Crystal record: Cr2CO2 (I-4m2)

Cr2CO2 was derived from Mo2CO2 (I-4m2; itself a randomly generated crystal) by replacing Mo by Cr.

How was it computed?
The geometry is from PBEsol (VASP, 520 eV cutoff) under symmetry constraints.

Computing times, on virtual CPUs of a shared server
Method | k-points | One run
PBEsol (VASP) | 11×11×11 | 4.4 min on 1 CPU
One run is the wall time to compute the 5-atom cell from scratch, at fixed geometry with those k-points, plus any analysis of its bands, orbitals and charges, which differs between methods.

The cell's proportions changed by 48% as it relaxed. The density of states is a broadened average over interpolated bands, and can be 20% or more from the value at the Fermi level itself. The formation energy's elemental references include diamond-cubic C. Bulk Cr2CO2 was computed with parallel spins. At its relaxed geometry under PBEsol, the lower of two antiparallel starts ends within 15 meV per magnetic atom, so the true order is left open.

Where are the atoms?
The crystal is tetragonal (I-4m2). Its primitive cell in extended XYZ format, in Å:
5
Lattice="0 -3.0286 0 -3.0286 0 0 1.5143 -1.5143 -6.5228" pbc="T T T"
C -1.514 -1.514 0
O -1.514 -1.514 -4.492
O 0 -3.029 -2.031
Cr 0 -1.514 -1.147
Cr 0 -1.514 -5.376

What does the calculation predict?
Method | Formation energy (eV/atom) | Spin moment per atom (μB) | Volume per atom (Å³) | Density of states at E_F (states/eV per atom)
PBEsol | −0.854 | 0.56 | 11.97 | 0.57

It has no band gap in PBEsol, and the states at the Fermi level are mainly Cr d. The machine-learned potential PET-OMat-S has no result, as it relaxes the parent to another structure.